Relaxed structures: F-43m BN(110) on F-43m SiC(110)

3 cells of BN(110) on 2 of SiC(110), with [1-1-2] along [001]; the film is strained by −1.6% and −1.6% in the plane and +0.4% along its normal. The learned potential PET-MAD placed the film on the substrate, for up to three pairs of terminations. DFT then relaxed up to 6 Å on each side of the interface, with the rest of the substrate held and the rest of the film rigid, and the same atoms of each slab alone.

The strained slab of F-43m BN(110) alone (33 B and 33 N atoms), relaxed in r2SCAN+rVV10:
66
Lattice="0 4.3503 0 -6.1523 0 0 0 0 25.92" pbc="T T F"
N -2.72 0.24 6.538
N -4.769 1.689 6.538
N -0.667 3.139 6.54
B -1.309 0.058 6.761
B -3.359 1.51 6.761
B -5.408 2.959 6.762
B -5.312 0.924 7.782
N -0.686 0.939 7.811
N -2.735 2.392 7.811
B -1.208 2.373 7.784
N -4.785 3.841 7.813
B -3.258 3.826 7.785
N -2.742 0.204 9.119
B -1.205 0.202 9.131
N -4.795 1.653 9.116
B -3.257 1.653 9.13
B -5.308 3.103 9.131
N -0.694 3.103 9.117
B -5.304 0.933 10.395
N -0.692 0.931 10.396
N -2.743 2.381 10.396
B -1.203 2.383 10.395
N -4.793 3.831 10.396
B -3.253 3.833 10.395
N -2.743 0.205 11.678
B -1.203 0.208 11.677
N -4.793 1.656 11.678
B -3.253 1.658 11.677
B -5.304 3.108 11.677
N -0.692 3.106 11.678
B -5.304 0.933 12.96
N -0.692 0.931 12.96
N -2.743 2.381 12.96
B -1.203 2.383 12.96
N -4.793 3.831 12.96
B -3.253 3.833 12.96
N -2.743 0.205 14.242
B -1.203 0.208 14.242
N -4.793 1.656 14.242
B -3.253 1.658 14.242
B -5.304 3.108 14.242
N -0.692 3.106 14.242
B -5.304 0.933 15.524
N -0.692 0.931 15.524
N -2.743 2.381 15.524
B -1.203 2.383 15.524
N -4.793 3.831 15.524
B -3.253 3.833 15.524
N -2.743 0.204 16.8
B -1.204 0.205 16.782
N -4.794 1.654 16.8
B -3.255 1.655 16.782
B -5.306 3.105 16.782
N -0.693 3.104 16.8
B -5.307 0.93 18.123
N -0.683 0.944 18.102
N -2.734 2.394 18.102
B -1.205 2.38 18.123
N -4.785 3.844 18.102
B -3.256 3.83 18.123
B -1.312 0.056 19.145
B -3.363 1.506 19.145
B -5.414 2.956 19.145
N -2.719 0.24 19.375
N -4.769 1.691 19.375
N -0.668 3.141 19.375
